Relaxed structures: Fm-3m SrO(100) on Fm-3m Rb2TeCl6(111)

10 cells of SrO(100) on 3 of Rb2TeCl6(111), with [01-1] along [10-1]; the film is strained by +2.4% and −1.5% in the plane and +0.0% along its normal. The learned potential PET-MAD placed the film on the substrate, for up to three pairs of terminations. DFT then relaxed up to 6 Å on each side of the interface, with the rest of the substrate held and the rest of the film rigid, and the same atoms of each slab alone.

The interface (72 Cl, 70 O, 24 Rb, 70 Sr and 12 Te atoms), relaxed in r2SCAN+rVV10:
248
Lattice="7.1728 0 0 -3.5864 18.6354 0 0 0 53.76" pbc="T T F"
Cl 3.591 4.108 7.348
Cl 0.005 10.32 7.348
Cl 3.591 16.532 7.348
Cl 1.83 1.064 7.358
Cl 5.35 1.055 7.364
Cl 1.764 7.267 7.364
Cl 5.416 7.276 7.358
Cl -1.823 13.479 7.364
Cl 1.83 13.488 7.358
Rb 0.005 4.142 7.629
Rb 3.591 10.353 7.629
Rb 0.005 16.565 7.629
Te 0.007 0.001 8.767
Te 3.593 6.212 8.767
Te 0.007 12.424 8.767
Cl 0.004 2.054 10.299
Rb 3.587 2.071 10.343
Cl 1.812 5.183 10.298
Cl 5.373 5.184 10.3
Rb 0.001 8.282 10.343
Cl 3.59 8.266 10.299
Cl -1.775 11.395 10.298
Cl 1.786 11.396 10.3
Cl 0.004 14.478 10.299
Rb 3.587 14.494 10.343
Cl -1.8 17.608 10.3
Cl 1.812 17.607 10.298
Rb 0 0 13.243
Cl 1.79 3.108 13.24
Cl 5.383 3.108 13.24
Cl 0 6.208 13.24
Rb 3.586 6.212 13.243
Cl 1.796 9.319 13.24
Cl 5.376 9.319 13.24
Rb 0 12.424 13.243
Cl 3.586 12.42 13.24
Cl -1.79 15.531 13.24
Cl 1.79 15.531 13.24
Cl 0 18.632 13.24
Te 3.586 2.071 14.707
Te 0 8.282 14.707
Te 3.586 14.494 14.707
Cl 1.79 1.034 16.174
Cl 5.383 1.034 16.174
Rb 0 4.141 16.171
Cl 3.586 4.145 16.174
Cl 1.796 7.245 16.174
Cl 5.376 7.245 16.174
Cl 0 10.357 16.174
Rb 3.586 10.353 16.171
Cl -1.79 13.457 16.174
Cl 1.79 13.457 16.174
Rb 0 16.565 16.171
Cl 3.586 16.569 16.174
Cl 0 2.067 19.097
Rb 3.586 2.071 19.099
Cl 1.796 5.178 19.097
Cl 5.376 5.178 19.097
Rb 0 8.282 19.099
Cl 3.586 8.279 19.097
Cl -1.79 11.39 19.097
Cl 1.79 11.39 19.097
Cl 0 14.491 19.097
Rb 3.586 14.494 19.099
Cl -1.796 17.602 19.097
Cl 1.796 17.602 19.097
Te 0 4.141 20.563
Te 3.586 10.353 20.563
Te 0 16.565 20.563
Rb 0 0 22.028
Cl 3.586 0.004 22.03
Cl 1.796 3.104 22.03
Cl 5.376 3.104 22.03
Cl 0 6.215 22.03
Rb 3.586 6.212 22.028
Cl -1.79 9.316 22.03
Cl 1.79 9.316 22.03
Rb 0 12.424 22.028
Cl 3.586 12.427 22.03
Cl -1.796 15.528 22.03
Cl 1.796 15.528 22.03
Cl 1.789 1.034 24.949
Cl 5.389 0.989 24.949
Rb 3.599 10.306 24.912
Cl 0.03 10.439 24.921
Rb 0.032 4.181 24.995
Cl 3.648 4.175 24.996
Cl -1.768 13.465 24.983
Cl 1.78 13.497 24.984
Cl 3.618 16.533 24.987
Rb 0.009 16.613 24.967
Cl 1.826 7.302 25.14
Cl 5.389 7.345 25.138
Te 0.014 0.006 26.456
Te 0.015 12.452 26.454
Te 3.628 6.209 26.615
Rb 3.615 2.022 27.805
Cl -1.855 11.299 27.802
Cl 1.909 11.326 27.796
Rb 3.612 14.392 27.759
Cl -0.013 2.091 27.867
Rb 0.043 8.465 27.857
Cl 0 14.563 27.937
Cl -1.703 17.631 27.909
Cl 1.765 17.59 27.921
Cl 1.783 5.11 27.986
Cl 5.513 5.188 27.988
Cl 3.607 8.167 28.272
O 3.654 1.861 30.841
O 0.066 9.244 30.878
Sr -1.722 11.183 30.945
Sr 1.86 11.182 30.943
O 3.653 13.094 30.944
Sr 1.843 3.74 30.983
Sr 5.468 3.738 30.978
Sr 1.897 7.394 31
Sr 5.408 7.394 31
Sr -1.686 14.907 31.019
Sr 1.823 14.909 31.027
Sr -1.746 18.597 30.957
Sr 1.885 18.599 30.953
O 0.072 1.85 31.111
O 0.067 5.597 31.086
O 3.654 5.555 31.131
O 3.655 9.334 31.098
O 0.07 13.004 31.113
O 3.654 16.712 31.064
O 0.069 16.77 31.098
Sr 0.069 1.845 33.536
Sr 3.656 1.846 33.488
O 1.872 3.703 33.509
O 5.44 3.702 33.507
Sr 0.069 5.575 33.541
O 1.853 7.447 33.509
O 5.457 7.447 33.508
Sr 0.069 9.3 33.486
Sr 3.655 9.312 33.536
O -1.724 11.162 33.496
O 1.863 11.162 33.496
Sr 0.069 13.015 33.545
Sr 3.656 13.029 33.503
O -1.729 14.889 33.515
O 1.868 14.889 33.516
Sr 0.069 16.772 33.547
Sr 3.656 16.759 33.53
O -1.712 18.625 33.502
O 1.851 18.626 33.501
Sr 3.656 5.564 33.554
O 0.07 1.848 36.09
O 3.656 1.848 36.09
Sr 1.863 3.711 36.09
Sr 5.449 3.711 36.09
O 0.07 5.575 36.09
O 3.656 5.575 36.09
Sr 1.863 7.438 36.09
Sr 5.449 7.438 36.09
O 0.07 9.302 36.09
O 3.656 9.302 36.09
Sr -1.724 11.165 36.09
Sr 1.863 11.165 36.09
O 0.07 13.029 36.09
O 3.656 13.029 36.09
Sr -1.724 14.892 36.09
Sr 1.863 14.892 36.09
O 0.07 16.756 36.09
O 3.656 16.756 36.09
Sr -1.724 18.619 36.09
Sr 1.863 18.619 36.09
Sr 0.07 1.848 38.663
Sr 3.656 1.848 38.663
O 1.863 3.711 38.663
O 5.449 3.711 38.663
Sr 0.07 5.575 38.663
Sr 3.656 5.575 38.663
O 1.863 7.438 38.663
O 5.449 7.438 38.663
Sr 0.07 9.302 38.663
Sr 3.656 9.302 38.663
O -1.724 11.165 38.663
O 1.863 11.165 38.663
Sr 0.07 13.029 38.663
Sr 3.656 13.029 38.663
O -1.724 14.892 38.663
O 1.863 14.892 38.663
Sr 0.07 16.756 38.663
Sr 3.656 16.756 38.663
O -1.724 18.619 38.663
O 1.863 18.619 38.663
O 0.07 1.848 41.236
O 3.656 1.848 41.236
Sr 1.863 3.711 41.236
Sr 5.449 3.711 41.236
O 0.07 5.575 41.236
O 3.656 5.575 41.236
Sr 1.863 7.438 41.236
Sr 5.449 7.438 41.236
O 0.07 9.302 41.236
O 3.656 9.302 41.236
Sr -1.724 11.165 41.236
Sr 1.863 11.165 41.236
O 0.07 13.029 41.236
O 3.656 13.029 41.236
Sr -1.724 14.892 41.236
Sr 1.863 14.892 41.236
O 0.07 16.756 41.236
O 3.656 16.756 41.236
Sr -1.724 18.619 41.236
Sr 1.863 18.619 41.236
Sr 0.071 1.849 43.81
Sr 3.657 1.849 43.81
O 1.861 3.712 43.81
O 5.447 3.712 43.81
Sr 0.071 5.576 43.81
Sr 3.657 5.576 43.81
O 1.861 7.439 43.81
O 5.447 7.439 43.81
Sr 0.071 9.303 43.81
Sr 3.657 9.303 43.81
O -1.726 11.166 43.81
O 1.861 11.166 43.81
Sr 0.071 13.031 43.81
Sr 3.657 13.031 43.81
O -1.726 14.893 43.81
O 1.861 14.893 43.81
Sr 0.071 16.758 43.81
Sr 3.657 16.758 43.81
O -1.726 18.62 43.81
O 1.861 18.62 43.81
O 0.068 1.842 46.283
O 3.654 1.842 46.283
O 0.068 5.569 46.283
O 3.654 5.569 46.283
O 0.068 9.297 46.283
O 3.654 9.297 46.283
O 0.068 13.024 46.283
O 3.654 13.024 46.283
O 0.068 16.751 46.283
O 3.654 16.751 46.283
Sr 1.862 3.711 46.351
Sr 5.448 3.711 46.351
Sr 1.862 7.438 46.351
Sr 5.448 7.438 46.351
Sr -1.724 11.165 46.351
Sr 1.862 11.165 46.351
Sr -1.724 14.892 46.351
Sr 1.862 14.892 46.351
Sr -1.724 18.619 46.351
Sr 1.862 18.619 46.351

The strained slab of Fm-3m SrO(100) alone (70 O and 70 Sr atoms), relaxed in r2SCAN+rVV10:
140
Lattice="7.1728 0 0 -3.5864 18.6354 0 0 0 28.8" pbc="T T F"
Sr 1.872 3.717 6.727
Sr 5.459 3.717 6.727
Sr 1.872 7.444 6.727
Sr 5.459 7.444 6.727
Sr -1.714 11.172 6.727
Sr 1.872 11.172 6.727
Sr -1.714 14.899 6.727
Sr 1.872 14.899 6.727
Sr -1.714 18.626 6.727
Sr 1.872 18.626 6.727
O 0.079 1.852 6.784
O 3.665 1.852 6.784
O 0.079 5.579 6.784
O 3.665 5.579 6.784
O 0.079 9.306 6.784
O 3.665 9.306 6.784
O 0.079 13.033 6.784
O 3.665 13.033 6.784
O 0.079 16.76 6.784
O 3.665 16.76 6.784
O 1.872 3.717 9.238
O 5.459 3.717 9.238
O 1.872 7.444 9.238
O 5.459 7.444 9.238
O -1.714 11.172 9.238
O 1.872 11.172 9.238
O -1.714 14.899 9.238
O 1.872 14.899 9.238
O -1.714 18.626 9.238
O 1.872 18.626 9.238
Sr 0.079 1.854 9.264
Sr 3.666 1.854 9.264
Sr 0.079 5.581 9.264
Sr 3.666 5.581 9.264
Sr 0.079 9.308 9.264
Sr 3.666 9.308 9.264
Sr 0.079 13.035 9.264
Sr 3.665 13.035 9.264
Sr 0.079 16.762 9.264
Sr 3.665 16.762 9.264
O 0.08 1.854 11.827
O 3.666 1.854 11.827
Sr 1.873 3.718 11.827
Sr 5.459 3.718 11.827
O 0.08 5.581 11.827
O 3.666 5.581 11.827
Sr 1.873 7.445 11.827
Sr 5.459 7.445 11.827
O 0.08 9.308 11.827
O 3.666 9.308 11.827
Sr -1.713 11.172 11.827
Sr 1.873 11.172 11.827
O 0.08 13.035 11.827
O 3.666 13.035 11.827
Sr -1.713 14.899 11.827
Sr 1.873 14.899 11.827
O 0.08 16.762 11.827
O 3.666 16.762 11.827
Sr -1.713 18.626 11.827
Sr 1.873 18.626 11.827
Sr 0.08 1.854 14.4
Sr 3.666 1.854 14.4
O 1.873 3.718 14.4
O 5.459 3.718 14.4
Sr 0.08 5.581 14.4
Sr 3.666 5.581 14.4
O 1.873 7.445 14.4
O 5.459 7.445 14.4
Sr 0.08 9.308 14.4
Sr 3.666 9.308 14.4
O -1.713 11.172 14.4
O 1.873 11.172 14.4
Sr 0.08 13.035 14.4
Sr 3.666 13.035 14.4
O -1.713 14.899 14.4
O 1.873 14.899 14.4
Sr 0.08 16.762 14.4
Sr 3.666 16.762 14.4
O -1.713 18.626 14.4
O 1.873 18.626 14.4
O 0.08 1.854 16.974
O 3.666 1.854 16.974
Sr 1.873 3.718 16.974
Sr 5.459 3.718 16.974
O 0.08 5.581 16.974
O 3.666 5.581 16.974
Sr 1.873 7.445 16.974
Sr 5.459 7.445 16.974
O 0.08 9.308 16.974
O 3.666 9.308 16.974
Sr -1.713 11.172 16.974
Sr 1.873 11.172 16.974
O 0.08 13.035 16.974
O 3.666 13.035 16.974
Sr -1.713 14.899 16.974
Sr 1.873 14.899 16.974
O 0.08 16.762 16.974
O 3.666 16.762 16.974
Sr -1.713 18.626 16.974
Sr 1.873 18.626 16.974
Sr 0.081 1.856 19.547
Sr 3.667 1.856 19.547
O 1.871 3.718 19.547
O 5.457 3.718 19.547
Sr 0.081 5.583 19.547
Sr 3.667 5.583 19.547
O 1.871 7.445 19.547
O 5.457 7.445 19.547
Sr 0.081 9.31 19.547
Sr 3.667 9.31 19.547
O -1.715 11.172 19.547
O 1.871 11.172 19.547
Sr 0.081 13.037 19.547
Sr 3.667 13.037 19.547
O -1.715 14.899 19.547
O 1.871 14.899 19.547
Sr 0.081 16.764 19.547
Sr 3.667 16.764 19.547
O -1.715 18.626 19.547
O 1.871 18.626 19.547
O 0.078 1.849 22.02
O 3.664 1.849 22.02
O 0.078 5.576 22.02
O 3.664 5.576 22.02
O 0.078 9.303 22.02
O 3.664 9.303 22.02
O 0.078 13.03 22.02
O 3.664 13.03 22.02
O 0.078 16.757 22.02
O 3.664 16.757 22.02
Sr 1.872 3.718 22.088
Sr 5.459 3.718 22.088
Sr 1.872 7.445 22.088
Sr 5.459 7.445 22.088
Sr -1.714 11.172 22.088
Sr 1.872 11.172 22.088
Sr -1.714 14.899 22.088
Sr 1.872 14.899 22.088
Sr -1.714 18.626 22.088
Sr 1.872 18.626 22.088
